Relaxed point defects in InGaN2 (I-42d)

Each is one defect in a periodic cell, named by the atoms that it adds and removes. Nearby atoms may have rearranged, and its site needn't be the most stable one. Unless it was free, the lattice is the bulk crystal's, which may come from another functional.

One interstitial Ga atom (Ga17In16N32, charge +3), loosely relaxed in r2SCAN:
65
Lattice="-9.5415 0 0 0 -9.5415 0 -4.7707 -4.7707 9.3643" pbc="T T T"
In -9.505 -9.537 0.004
In -4.781 -9.529 0.002
Ga -2.36 -7.344 0.016
Ga -7.139 -7.2 0.008
In -9.233 -4.775 0.014
In -5.06 -4.753 0.013
Ga -7.147 -2.328 0.007
Ga -2.385 -2.179 0.015
N -1.373 -5.894 1.135
N -3.376 -3.632 1.138
N -3.416 -8.373 1.199
N -8.175 -8.348 1.181
N -6.183 -6.005 1.228
N -8.103 -3.525 1.229
N -6.112 -1.178 1.178
N -1.329 -1.154 1.198
Ga -7.142 -9.535 2.357
Ga -2.372 -9.535 2.369
In -9.512 -7.157 2.366
In -4.755 -7.159 2.364
Ga -7.145 -4.768 2.402
In -9.532 -2.371 2.363
In -4.777 -2.371 2.366
Ga -2.376 -4.767 2.561
N -8.334 -10.555 3.518
N -3.547 -10.584 3.502
N -10.743 -8.484 3.503
N -5.953 -8.516 3.52
N -8.377 -5.754 3.52
N -5.913 -3.773 3.519
N -3.586 -5.819 3.567
N -10.707 -3.711 3.564
Ga -9.548 -9.526 4.64
Ga -4.739 -9.547 4.643
In -7.142 -7.11 4.636
In -7.144 -2.419 4.637
In -11.919 -11.911 4.729
In -11.911 -7.158 4.731
Ga -9.536 -4.752 4.733
Ga -4.756 -4.777 4.734
N -5.738 -10.785 5.793
N -8.551 -8.284 5.79
N -10.518 -10.708 5.856
N -3.77 -8.361 5.856
N -5.797 -5.987 5.88
N -10.559 -5.945 5.877
N -3.732 -3.582 5.874
N -8.493 -3.541 5.877
In -7.146 -9.536 6.658
Ga -9.526 -11.905 7.018
Ga -4.753 -11.937 7.022
In -11.915 -9.536 6.96
Ga -4.761 -7.169 7.019
Ga -9.534 -7.136 7.021
In -11.915 -4.764 7.039
In -7.145 -4.763 6.999
N -5.937 -12.968 8.186
N -10.692 -12.919 8.197
N -13.052 -10.938 8.16
N -10.779 -8.13 8.158
N -13.14 -6.149 8.198
N -8.354 -6.101 8.184
N -8.265 -10.782 8.271
N -6.025 -8.286 8.272
Ga -7.148 -9.53 9.299

One interstitial Ga atom (Ga17In16N32, charge +2, atomic moments summing to 0.7 μB), relaxed in r2SCAN:
65
Lattice="-9.5415 0 0 0 -9.5415 0 -4.7707 -4.7707 9.3643" pbc="T T T"
In -9.499 -9.528 0.016
In -4.775 -9.52 0.014
Ga -2.357 -7.33 0.028
Ga -7.131 -7.191 0.016
In -9.229 -4.763 0.026
In -5.036 -4.744 0.024
Ga -7.139 -2.317 0.018
Ga -2.377 -2.173 0.025
N -3.409 -8.364 1.211
N -8.165 -8.339 1.189
N -6.18 -5.994 1.24
N -1.365 -5.888 1.16
N -3.367 -3.616 1.158
N -8.091 -3.512 1.244
N -6.107 -1.168 1.191
N -1.326 -1.144 1.211
Ga -7.136 -9.525 2.366
Ga -2.367 -9.525 2.381
In -9.5 -7.146 2.375
In -4.75 -7.146 2.372
Ga -7.136 -4.755 2.416
In -9.527 -2.362 2.372
In -4.77 -2.364 2.373
Ga -2.364 -4.76 2.581
N -3.543 -10.574 3.514
N -8.329 -10.543 3.528
N -10.734 -8.476 3.513
N -5.947 -8.507 3.53
N -8.368 -5.743 3.535
N -5.904 -3.764 3.534
N -3.578 -5.809 3.582
N -10.699 -3.702 3.582
In -7.139 -2.408 4.646
In -11.915 -11.898 4.74
Ga -9.541 -9.513 4.651
Ga -4.734 -9.536 4.654
In -11.904 -7.154 4.743
In -7.134 -7.102 4.652
Ga -4.749 -4.768 4.746
Ga -9.526 -4.742 4.745
N -5.731 -10.774 5.803
N -8.545 -8.275 5.802
N -10.511 -10.699 5.866
N -3.765 -8.352 5.867
N -5.787 -5.977 5.891
N -10.549 -5.937 5.888
N -3.726 -3.573 5.889
N -8.487 -3.53 5.889
In -7.144 -9.532 6.694
Ga -9.525 -11.898 7.024
Ga -4.749 -11.926 7.034
In -11.907 -9.524 6.974
Ga -4.751 -7.156 7.03
Ga -9.526 -7.127 7.034
In -7.137 -4.753 7.012
In -11.909 -4.756 7.053
N -5.93 -12.955 8.2
N -10.684 -12.91 8.205
N -13.045 -10.932 8.17
N -10.771 -8.119 8.171
N -13.132 -6.14 8.21
N -8.346 -6.091 8.196
N -8.253 -10.776 8.289
N -6.011 -8.267 8.29
Ga -7.131 -9.518 9.326

One interstitial In atom (Ga16In17N32, charge +3), loosely relaxed in r2SCAN:
65
Lattice="-9.5415 0 0 0 -9.5415 0 -4.7707 -4.7707 9.3643" pbc="T T T"
In -4.8 -9.525 0.001
Ga -2.37 -7.41 0.035
Ga -7.14 -7.214 0.008
In -9.172 -4.762 0.036
In -5.105 -4.759 0.032
Ga -7.142 -2.313 0.007
Ga -2.377 -2.124 0.033
In -9.486 -0.002 0.002
N -8.165 -8.36 1.186
N -3.437 -8.398 1.222
N -6.202 -6.02 1.247
N -1.333 -5.957 1.204
N -3.409 -3.574 1.199
N -6.118 -1.168 1.184
N -1.312 -1.128 1.22
N -8.081 -3.502 1.253
Ga -7.14 -9.536 2.364
Ga -2.373 -9.538 2.389
In -9.488 -7.18 2.377
In -4.76 -7.162 2.378
Ga -7.144 -4.767 2.417
In -9.529 -2.365 2.378
In -4.795 -2.351 2.376
Ga -2.374 -4.767 2.569
N -8.326 -10.551 3.536
N -3.55 -10.582 3.509
N -10.74 -8.489 3.508
N -5.96 -8.517 3.538
N -8.376 -5.757 3.522
N -5.913 -3.771 3.521
N -3.589 -5.818 3.571
N -10.703 -3.71 3.57
Ga -9.567 -9.535 4.639
Ga -4.72 -9.537 4.641
In -7.133 -7.085 4.638
In -7.15 -2.442 4.638
In -11.928 -11.913 4.721
In -11.9 -7.155 4.72
Ga -9.533 -4.76 4.727
Ga -4.754 -4.767 4.729
N -5.719 -10.8 5.782
N -10.532 -10.717 5.846
N -8.572 -8.263 5.774
N -3.755 -8.35 5.845
N -5.787 -5.969 5.87
N -10.557 -5.947 5.873
N -8.501 -3.558 5.867
N -3.733 -3.578 5.873
In -7.15 -9.534 6.519
Ga -9.554 -11.933 6.996
Ga -4.748 -11.941 7.033
In -11.914 -9.534 6.95
Ga -9.54 -7.128 7.029
Ga -4.732 -7.141 6.997
In -11.914 -4.762 7.027
In -7.144 -4.764 6.994
N -5.931 -12.982 8.188
N -10.713 -12.933 8.188
N -13.046 -10.938 8.163
N -8.362 -10.909 8.229
N -5.929 -8.15 8.234
N -10.785 -8.128 8.158
N -13.116 -6.134 8.188
N -8.36 -6.087 8.187
In -7.137 -9.537 9.202

One interstitial In atom (Ga16In17N32, charge +1), loosely relaxed in r2SCAN:
65
Lattice="-9.5415 0 0 0 -9.5415 0 -4.7707 -4.7707 9.3643" pbc="T T T"
In -9.485 -9.541 0.001
Ga -2.381 -7.403 0.032
Ga -7.147 -7.21 0.004
In -5.088 -4.775 0.024
In -9.202 -4.749 0.022
Ga -7.139 -2.314 0.004
Ga -2.362 -2.128 0.037
N -8.164 -8.356 1.186
N -3.439 -8.411 1.225
N -6.212 -6.021 1.247
N -1.352 -5.968 1.218
N -3.391 -3.552 1.227
N -8.075 -3.504 1.246
N -6.121 -1.168 1.187
N -1.307 -1.117 1.227
Ga -7.142 -9.532 2.361
Ga -2.377 -9.537 2.391
In -9.494 -7.175 2.377
In -4.757 -7.155 2.364
Ga -7.147 -4.764 2.41
In -9.53 -2.371 2.367
In -4.795 -2.35 2.375
Ga -2.374 -4.765 2.563
N -8.328 -10.553 3.529
N -3.552 -10.578 3.515
N -10.742 -8.496 3.512
N -5.955 -8.514 3.529
N -8.369 -5.756 3.525
N -5.921 -3.768 3.519
N -3.589 -5.815 3.574
N -10.7 -3.714 3.573
Ga -9.564 -9.538 4.636
Ga -4.723 -9.531 4.641
In -7.13 -7.091 4.641
In -7.156 -2.436 4.642
In -11.933 -11.914 4.713
In -11.898 -7.155 4.718
Ga -9.53 -4.764 4.724
Ga -4.76 -4.76 4.719
N -5.718 -10.799 5.764
N -10.532 -10.726 5.841
N -8.57 -8.269 5.759
N -3.753 -8.347 5.845
N -5.78 -5.96 5.862
N -10.551 -5.95 5.875
N -8.501 -3.569 5.865
N -3.736 -3.579 5.869
In -7.146 -9.533 6.569
Ga -9.559 -11.945 6.998
Ga -4.753 -11.934 7.026
In -11.912 -9.535 6.953
Ga -9.53 -7.137 7.028
Ga -4.726 -7.126 6.999
In -11.916 -4.762 7.024
In -7.141 -4.765 6.999
N -5.927 -12.98 8.188
N -10.725 -12.943 8.189
N -13.049 -10.938 8.158
N -10.78 -8.13 8.16
N -13.104 -6.124 8.189
N -8.355 -6.091 8.191
N -8.394 -10.976 8.25
N -5.881 -8.103 8.26
In -7.15 -9.531 9.196
In -9.572 -14.298 9.361

One interstitial In atom (Ga16In17N32, charge +2, atomic moments summing to 0.7 μB), loosely relaxed in r2SCAN:
65
Lattice="-9.5415 0 0 0 -9.5415 0 -4.7707 -4.7707 9.3643" pbc="T T T"
In -4.801 -9.526 -0.001
Ga -2.373 -7.404 0.034
Ga -7.143 -7.212 0.006
In -9.187 -4.758 0.03
In -5.094 -4.769 0.028
Ga -7.141 -2.314 0.005
Ga -2.369 -2.125 0.036
In -9.484 0 0.001
N -8.164 -8.358 1.186
N -3.437 -8.403 1.223
N -6.207 -6.021 1.247
N -1.341 -5.963 1.211
N -3.403 -3.562 1.214
N -8.077 -3.503 1.249
N -6.12 -1.168 1.186
N -1.308 -1.122 1.224
Ga -7.142 -9.534 2.363
Ga -2.375 -9.536 2.39
In -9.491 -7.178 2.378
In -4.759 -7.158 2.37
Ga -7.145 -4.766 2.414
In -9.528 -2.368 2.372
In -4.796 -2.35 2.376
Ga -2.374 -4.767 2.564
N -8.327 -10.552 3.533
N -3.551 -10.579 3.511
N -10.741 -8.492 3.51
N -5.958 -8.515 3.533
N -8.373 -5.756 3.523
N -5.917 -3.77 3.521
N -3.588 -5.816 3.572
N -10.702 -3.712 3.57
Ga -9.566 -9.536 4.638
Ga -4.722 -9.534 4.641
In -7.132 -7.089 4.639
In -7.153 -2.438 4.64
In -11.931 -11.914 4.716
In -11.899 -7.156 4.719
Ga -9.532 -4.762 4.725
Ga -4.757 -4.764 4.724
N -5.719 -10.799 5.773
N -10.533 -10.722 5.843
N -8.571 -8.267 5.766
N -3.754 -8.349 5.844
N -5.784 -5.964 5.866
N -10.553 -5.949 5.874
N -8.502 -3.564 5.864
N -3.735 -3.578 5.871
In -7.148 -9.534 6.55
Ga -9.558 -11.939 6.996
Ga -4.751 -11.937 7.029
In -11.914 -9.535 6.952
Ga -9.535 -7.134 7.029
Ga -4.728 -7.133 6.998
In -11.915 -4.762 7.025
In -7.143 -4.764 6.996
N -5.929 -12.981 8.188
N -10.719 -12.939 8.188
N -13.047 -10.938 8.16
N -8.378 -10.944 8.239
N -10.782 -8.13 8.16
N -5.904 -8.123 8.248
N -13.109 -6.129 8.188
N -8.357 -6.089 8.19
In -7.144 -9.533 9.198

N in place of one Ga atom (Ga15In16N33, charge +2), loosely relaxed in r2SCAN:
64
Lattice="-9.5415 0 0 0 -9.5415 0 -4.7707 -4.7707 9.3643" pbc="T T T"
Ga -2.359 -7.169 0.01
In -4.771 -4.771 0.031
Ga -7.185 -2.373 0.012
N -8.196 -8.337 1.146
N -1.35 -1.205 1.145
N -3.35 -8.375 1.217
N -6.14 -5.959 1.191
N -1.339 -5.998 1.21
N -3.405 -3.581 1.193
N -8.208 -3.542 1.215
N -6.191 -1.164 1.217
In -4.76 -7.162 2.344
In -4.781 -2.378 2.345
Ga -2.342 -9.626 2.369
Ga -7.194 -9.455 2.364
In -9.511 -7.19 2.383
Ga -7.167 -4.764 2.356
Ga -2.375 -4.779 2.357
In -9.579 -2.353 2.383
N -3.575 -10.561 3.519
N -5.966 -8.523 3.52
N -8.356 -5.796 3.526
N -3.556 -5.821 3.526
N -10.728 -3.746 3.529
N -5.989 -3.718 3.527
N -8.599 -10.346 3.761
N -10.492 -8.732 3.755
In -7.185 -7.185 4.648
In -11.899 -11.9 4.651
In -7.183 -11.897 4.709
N -9.533 -9.545 4.682
Ga -4.769 -9.543 4.68
In -11.899 -7.187 4.706
Ga -9.54 -4.773 4.683
Ga -4.769 -4.772 4.682
N -10.351 -10.493 5.605
N -8.734 -8.596 5.597
N -5.795 -10.73 5.836
N -3.747 -8.352 5.832
N -10.562 -5.97 5.841
N -5.825 -5.989 5.835
N -8.522 -3.573 5.841
N -3.72 -3.553 5.835
Ga -9.459 -11.89 6.996
Ga -4.765 -11.92 7.006
In -7.189 -9.575 6.977
In -11.895 -9.507 6.976
Ga -9.631 -7.2 6.997
Ga -4.78 -7.168 7.003
In -11.921 -4.762 7.014
In -7.165 -4.783 7.015
N -10.715 -12.892 8.144
N -13.083 -10.877 8.149
N -6.002 -8.204 8.149
N -8.376 -6.196 8.143
N -5.966 -12.945 8.169
N -8.336 -10.891 8.214
N -10.753 -8.193 8.217
N -13.123 -6.139 8.169
In -4.773 -4.771 9.325
Ga -11.916 -11.9 9.353
In -4.772 -9.542 9.362
Ga -7.169 -7.185 9.352
In -9.54 -4.771 9.361

N in place of one Ga atom (Ga15In16N33, charge -2), loosely relaxed in r2SCAN:
64
Lattice="-9.5415 0 0 0 -9.5415 0 -4.7707 -4.7707 9.3643" pbc="T T T"
In -9.561 -9.498 0.04
Ga -7.185 -7.105 0.015
Ga -2.377 -7.133 0.032
Ga -7.17 -2.35 0.019
In -4.785 -9.53 0.059
N -1.412 -1.261 1.065
N -3.381 -8.341 1.225
N -8.225 -8.242 1.187
N -6.136 -5.935 1.199
N -1.372 -5.948 1.21
N -8.175 -3.603 1.151
N -3.433 -3.566 1.18
N -6.165 -1.169 1.228
In -9.659 -2.534 2.209
Ga -2.441 -9.658 2.288
Ga -7.16 -9.413 2.303
In -4.749 -7.115 2.389
Ga -7.162 -4.756 2.374
Ga -2.432 -4.775 2.375
In -4.795 -2.389 2.382
In -9.626 -7.138 2.532
N -10.252 -9.198 3.091
N -8.357 -10.511 3.404
N -3.59 -10.571 3.539
N -5.964 -8.478 3.521
N -3.647 -5.713 3.547
N -10.761 -3.77 3.536
N -9.723 -10.252 3.602
N -8.333 -5.739 3.562
N -6.035 -3.681 3.558
In -11.784 -7.173 4.564
In -11.846 -11.863 4.738
In -7.259 -11.867 4.725
Ga -4.764 -9.496 4.699
In -7.184 -7.147 4.744
Ga -9.561 -4.762 4.735
Ga -4.803 -4.712 4.719
N -5.826 -10.699 5.842
N -3.728 -8.279 5.833
N -8.498 -8.219 5.933
N -10.599 -5.887 5.929
N -5.792 -5.918 5.886
N -8.548 -3.552 5.904
N -3.772 -3.531 5.865
N -10.655 -10.818 6.062
Ga -4.786 -11.886 7.02
In -11.904 -9.486 7.004
In -7.259 -9.512 6.977
Ga -9.548 -7.114 7.031
Ga -4.773 -7.136 7.029
Ga -9.597 -11.926 7.109
In -7.172 -4.756 7.051
In -11.966 -4.722 7.051
N -5.975 -12.918 8.208
N -13.142 -10.871 8.198
N -8.352 -10.908 8.248
N -5.971 -8.198 8.176
N -10.75 -8.121 8.234
N -13.147 -6.101 8.232
N -8.382 -6.076 8.239
N -10.761 -12.968 8.301
In -4.807 -9.568 9.34
Ga -7.202 -7.191 9.294
In -9.566 -9.521 9.359

N in place of one Ga atom (Ga15In16N33, charge -1, atomic moments summing to 0.7 μB), loosely relaxed in r2SCAN:
64
Lattice="-9.5415 0 0 0 -9.5415 0 -4.7707 -4.7707 9.3643" pbc="T T T"
Ga -2.376 -7.147 0.033
In -4.777 -4.755 0
Ga -7.169 -2.361 0.029
In -4.795 -9.549 0.075
N -8.182 -8.301 1.116
N -1.393 -1.222 1.082
N -3.403 -8.331 1.219
N -1.36 -5.978 1.237
N -6.144 -5.942 1.183
N -8.186 -3.588 1.177
N -3.415 -3.576 1.196
N -6.178 -1.19 1.258
Ga -2.437 -9.632 2.264
Ga -7.168 -9.423 2.31
In -9.639 -2.458 2.252
In -9.48 -7.141 2.37
In -4.773 -7.123 2.374
Ga -7.158 -4.756 2.368
Ga -2.403 -4.775 2.383
In -4.782 -2.397 2.396
N -10.425 -8.887 3.266
N -8.522 -10.367 3.406
N -3.576 -10.557 3.523
N -5.974 -8.485 3.52
N -8.338 -5.769 3.54
N -10.748 -3.747 3.533
N -3.576 -5.796 3.56
N -6.022 -3.703 3.564
N -9.862 -10.046 3.657
In -11.836 -11.84 4.735
In -7.297 -11.838 4.689
Ga -4.779 -9.523 4.682
In -11.836 -7.227 4.681
Ga -9.553 -4.763 4.702
Ga -4.778 -4.74 4.724
In -7.188 -7.161 4.753
N -5.841 -10.714 5.822
N -3.736 -8.337 5.847
N -3.756 -3.537 5.849
N -8.497 -8.235 5.941
N -10.579 -5.945 5.872
N -5.782 -5.94 5.881
N -8.545 -3.566 5.877
N -10.638 -10.823 6.079
Ga -4.792 -11.898 7.004
In -11.896 -9.518 7.043
In -7.251 -9.525 6.982
Ga -4.774 -7.157 7.033
Ga -9.526 -7.134 7.049
In -7.171 -4.761 7.035
In -11.948 -4.741 7.019
Ga -9.574 -11.942 7.106
N -5.981 -12.923 8.195
N -13.159 -10.882 8.203
N -5.971 -8.204 8.19
N -10.743 -8.127 8.245
N -13.123 -6.124 8.206
N -8.375 -6.079 8.249
N -10.745 -13.002 8.272
N -8.34 -10.915 8.252
In -4.784 -14.29 9.345
Ga -11.932 -11.892 9.336
Ga -7.183 -7.181 9.318
In -4.803 -9.558 9.361

N in place of one Ga atom (Ga15In16N33, charge +3, atomic moments summing to 0.7 μB), loosely relaxed in r2SCAN:
64
Lattice="-9.5415 0 0 0 -9.5415 0 -4.7707 -4.7707 9.3643" pbc="T T T"
In -4.818 -9.493 0.031
Ga -2.38 -7.171 0.014
In -4.787 -4.776 0.008
Ga -7.191 -2.382 0.001
N -8.212 -8.325 1.116
N -3.397 -8.341 1.222
N -6.15 -5.965 1.178
N -1.349 -6.005 1.21
N -8.181 -3.575 1.195
N -3.424 -3.587 1.186
N -6.218 -1.167 1.215
N -1.357 -1.194 1.158
Ga -2.452 -9.644 2.285
Ga -7.208 -9.436 2.311
Ga -2.409 -4.801 2.338
In -9.625 -2.47 2.268
In -4.824 -2.4 2.32
In -9.509 -7.195 2.359
In -4.798 -7.152 2.361
Ga -7.17 -4.787 2.353
N -3.613 -10.566 3.505
N -6.027 -8.531 3.524
N -8.375 -5.809 3.518
N -3.574 -5.823 3.532
N -10.753 -3.758 3.525
N -6.009 -3.731 3.529
N -8.725 -10.388 3.697
N -10.539 -8.844 3.693
N -9.839 -9.869 4.323
In -2.458 -2.425 4.607
In -7.209 -11.92 4.713
Ga -4.812 -9.547 4.671
In -11.93 -7.179 4.729
In -7.135 -7.107 4.689
Ga -9.56 -4.795 4.681
Ga -4.779 -4.762 4.692
N -10.366 -10.476 5.448
N -5.826 -10.741 5.825
N -3.784 -8.352 5.819
N -10.576 -5.981 5.85
N -8.533 -3.601 5.832
N -3.743 -3.558 5.85
N -5.786 -5.939 5.875
N -8.334 -8.143 6.104
Ga -9.439 -11.954 7.013
Ga -4.783 -11.919 7.003
In -11.913 -9.476 6.956
Ga -4.777 -7.153 7.032
In -11.936 -4.764 7.012
In -7.161 -4.771 7.044
In -7.11 -9.571 7.073
Ga -9.583 -7.088 7.109
N -10.739 -12.888 8.131
N -13.081 -10.868 8.113
N -5.971 -12.926 8.183
N -8.352 -10.902 8.202
N -10.757 -8.184 8.203
N -5.948 -8.177 8.226
N -13.115 -6.129 8.181
N -8.375 -6.081 8.26
Ga -11.929 -11.885 9.328
In -4.785 -4.771 9.315
In -14.294 -9.57 9.361
Ga -7.182 -7.175 9.363

N in place of one In atom (Ga16In15N33, charge +2), loosely relaxed in r2SCAN:
64
Lattice="-9.5415 0 0 0 -9.5415 0 -4.7707 -4.7707 9.3643" pbc="T T T"
In -4.808 -9.53 0.001
Ga -2.419 -7.145 0.121
N -0.343 -9.155 0.317
N -8.742 -8.625 0.881
N -1.026 -0.671 0.887
N -6.208 -6.02 1.137
N -8.187 -3.571 1.142
N -3.344 -3.513 1.139
N -6.179 -1.189 1.136
N -3.451 -8.344 1.202
N -1.361 -5.946 1.178
In -9.503 -2.288 2.229
Ga -7.228 -9.671 2.331
Ga -7.179 -4.768 2.308
Ga -2.368 -4.723 2.342
In -4.781 -2.381 2.289
Ga -2.416 -9.414 2.4
In -9.611 -7.116 2.398
In -4.835 -7.148 2.358
N -3.545 -10.585 3.449
N -8.382 -10.589 3.544
N -6.048 -8.558 3.451
N -8.341 -5.811 3.484
N -3.588 -5.77 3.468
N -5.963 -3.752 3.459
N -10.678 -3.678 3.452
N -10.735 -8.501 3.557
Ga -4.791 -9.589 4.64
Ga -9.543 -9.551 4.722
In -7.164 -7.166 4.692
In -2.422 -7.108 4.714
Ga -9.512 -4.75 4.684
Ga -4.781 -4.758 4.654
In -11.899 -2.389 4.674
In -7.158 -2.433 4.677
N -3.79 -8.381 5.777
N -5.784 -5.959 5.83
N -10.554 -5.936 5.826
N -3.745 -3.587 5.834
N -10.554 -10.755 5.878
N -5.791 -10.812 5.876
N -8.511 -8.356 5.866
N -8.451 -3.616 5.916
Ga -9.533 -11.962 7.034
Ga -4.665 -11.943 7.023
In -7.149 -9.575 7.008
In -11.924 -9.493 6.98
Ga -9.558 -7.152 7.001
Ga -4.73 -7.144 7.01
In -11.995 -4.828 7.066
In -7.063 -4.815 7.101
N -13.091 -6.222 8.128
N -10.776 -12.966 8.187
N -8.289 -10.978 8.207
N -13.143 -10.85 8.164
N -10.694 -8.21 8.191
N -5.963 -8.174 8.155
N -8.377 -6.098 8.188
N -5.726 -13.228 8.627
Ga -11.97 -11.897 9.232
Ga -7.176 -7.157 9.212
In -9.521 -9.569 9.349
Ga -11.958 -7.156 9.292
In -4.788 -9.512 9.358

N in place of one In atom (Ga16In15N33, charge -2), loosely relaxed in r2SCAN:
64
Lattice="-9.5415 0 0 0 -9.5415 0 -4.7707 -4.7707 9.3643" pbc="T T T"
In -9.535 -4.77 0.006
Ga -2.475 -2.401 0.027
Ga -7.053 -2.39 0.09
N -8.715 -0.419 0.368
N -8.12 -8.779 0.85
N -6.254 -6.047 1.144
N -1.369 -5.967 1.143
N -3.451 -8.293 1.164
N -3.493 -3.682 1.151
N -8.174 -3.554 1.165
N -6 -1.228 1.232
N -1.681 -1.306 1.292
In -9.544 -7.342 2.11
In -9.562 -2.185 2.145
Ga -2.459 -9.527 2.331
In -4.799 -7.124 2.33
Ga -7.221 -4.798 2.328
Ga -2.367 -4.775 2.325
Ga -7.066 -9.62 2.374
In -4.682 -2.417 2.413
N -8.428 -5.886 3.424
N -10.705 -3.71 3.446
N -8.335 -10.551 3.507
N -10.74 -8.519 3.477
N -5.994 -8.462 3.524
N -3.591 -5.782 3.506
N -5.992 -3.789 3.499
N -3.632 -10.482 3.61
Ga -9.568 -4.778 4.618
In -2.357 -2.361 4.624
Ga -9.532 -9.519 4.655
In -7.189 -7.101 4.702
In -2.387 -7.147 4.651
Ga -4.776 -4.765 4.69
In -7.17 -2.402 4.674
Ga -4.813 -9.464 4.751
N -10.555 -10.71 5.825
N -5.839 -10.692 5.848
N -10.611 -5.94 5.847
N -8.518 -3.621 5.817
N -3.759 -3.528 5.813
N -8.541 -8.324 5.85
N -3.772 -8.229 5.942
N -5.797 -5.93 5.891
Ga -9.51 -11.92 6.963
Ga -4.828 -11.928 7.027
In -11.944 -9.531 6.99
In -7.17 -9.502 7.042
Ga -9.57 -7.13 7.006
In -11.954 -4.7 7.01
In -7.106 -4.725 7.128
Ga -4.794 -7.016 7.164
N -10.679 -12.937 8.134
N -5.994 -12.863 8.173
N -13.128 -10.894 8.155
N -8.387 -10.869 8.165
N -10.767 -8.161 8.175
N -5.967 -8.139 8.237
N -8.381 -6.14 8.167
N -13.023 -5.823 8.55
Ga -11.963 -12.004 9.242
Ga -7.159 -11.923 9.316
In -9.521 -14.301 9.353
In -9.63 -9.597 9.351

N in place of one In atom (Ga16In15N33, charge +3, atomic moments summing to 0.7 μB), loosely relaxed in r2SCAN:
64
Lattice="-9.5415 0 0 0 -9.5415 0 -4.7707 -4.7707 9.3643" pbc="T T T"
In -4.807 -9.529 0.006
Ga -7.131 -2.433 0.008
Ga -2.422 -7.139 0.123
N -0.328 -9.153 0.3
N -8.715 -8.634 0.862
N -1.001 -0.684 0.86
N -6.22 -6.024 1.139
N -3.349 -3.504 1.138
N -6.177 -1.183 1.146
N -3.45 -8.347 1.197
N -1.359 -5.943 1.178
N -8.199 -3.567 1.158
Ga -7.234 -9.66 2.338
Ga -7.181 -4.771 2.32
Ga -2.376 -4.722 2.342
In -4.779 -2.378 2.311
In -9.507 -2.288 2.263
Ga -2.417 -9.414 2.396
In -9.61 -7.113 2.393
In -4.836 -7.148 2.358
N -3.547 -10.574 3.46
N -6.049 -8.551 3.46
N -10.721 -8.509 3.543
N -8.351 -5.81 3.49
N -3.593 -5.769 3.466
N -10.692 -3.677 3.459
N -5.969 -3.749 3.465
N -8.383 -10.581 3.553
Ga -4.8 -9.586 4.646
Ga -4.787 -4.758 4.648
In -11.908 -11.919 4.68
Ga -9.541 -9.547 4.728
In -7.176 -7.16 4.693
In -2.414 -7.117 4.674
Ga -9.519 -4.745 4.679
In -7.16 -2.425 4.679
N -3.771 -8.37 5.783
N -10.57 -5.948 5.825
N -5.792 -5.948 5.837
N -3.755 -3.591 5.838
N -10.555 -10.753 5.879
N -5.792 -10.805 5.886
N -8.513 -8.351 5.875
N -8.463 -3.611 5.914
Ga -9.534 -11.952 7.037
Ga -4.676 -11.945 7.035
In -7.158 -9.571 7.014
In -11.924 -9.52 6.985
Ga -4.795 -7.189 6.952
Ga -9.553 -7.148 7.004
In -11.933 -4.762 7.004
In -7.088 -4.807 7.097
N -12.973 -6.322 8.023
N -10.775 -12.962 8.198
N -8.297 -10.968 8.212
N -13.151 -10.85 8.171
N -10.713 -8.199 8.186
N -5.958 -8.164 8.164
N -8.385 -6.093 8.189
N -5.714 -13.224 8.616
Ga -11.992 -11.911 9.245
Ga -7.18 -7.145 9.216
In -9.53 -9.572 9.36
In -4.788 -9.513 9.362

N in place of one In atom (Ga16In15N33, charge +1, atomic moments summing to 0.8 μB), loosely relaxed in r2SCAN:
64
Lattice="-9.5415 0 0 0 -9.5415 0 -4.7707 -4.7707 9.3643" pbc="T T T"
Ga -2.38 -7.167 0.114
N -0.26 -9.24 0.231
N -8.687 -8.586 0.923
N -1.067 -0.698 0.924
N -6.223 -6.04 1.135
N -8.184 -3.572 1.143
N -3.335 -3.49 1.135
N -6.177 -1.19 1.128
N -3.461 -8.333 1.202
N -1.365 -5.927 1.188
In -9.515 -2.276 2.21
Ga -7.275 -9.634 2.27
Ga -7.184 -4.776 2.307
Ga -2.371 -4.716 2.343
In -4.784 -2.367 2.29
Ga -2.371 -9.426 2.353
In -4.83 -7.154 2.36
In -9.606 -7.14 2.371
N -3.539 -10.572 3.445
N -6.064 -8.566 3.444
N -8.391 -10.576 3.528
N -8.353 -5.81 3.486
N -3.593 -5.764 3.472
N -10.681 -3.665 3.458
N -5.966 -3.749 3.455
N -10.741 -8.492 3.572
Ga -4.796 -9.593 4.637
In -11.912 -11.92 4.683
Ga -9.549 -9.542 4.719
In -7.169 -7.162 4.689
In -2.419 -7.117 4.703
Ga -4.785 -4.756 4.653
Ga -9.514 -4.748 4.678
In -7.168 -2.415 4.656
N -3.789 -8.385 5.786
N -5.786 -5.962 5.827
N -10.555 -5.938 5.832
N -3.747 -3.591 5.836
N -10.553 -10.754 5.882
N -5.794 -10.822 5.884
N -8.508 -8.356 5.871
N -8.451 -3.608 5.91
Ga -9.535 -11.96 7.042
In -7.147 -9.567 7.02
In -11.934 -9.521 6.999
Ga -9.543 -7.146 7.012
Ga -4.738 -7.149 7.005
Ga -4.701 -11.989 7.063
In -11.987 -4.824 7.059
In -7.049 -4.795 7.103
N -13.098 -6.21 8.134
N -10.779 -12.968 8.188
N -8.285 -10.978 8.214
N -13.155 -10.872 8.177
N -10.696 -8.213 8.189
N -5.96 -8.169 8.16
N -8.359 -6.088 8.189
N -5.739 -13.193 8.609
Ga -7.111 -7.089 9.248
Ga -12.031 -11.976 9.273
Ga -11.952 -7.159 9.297
In -9.572 -14.296 9.363
In -9.518 -9.577 9.358
In -4.788 -9.516 9.359
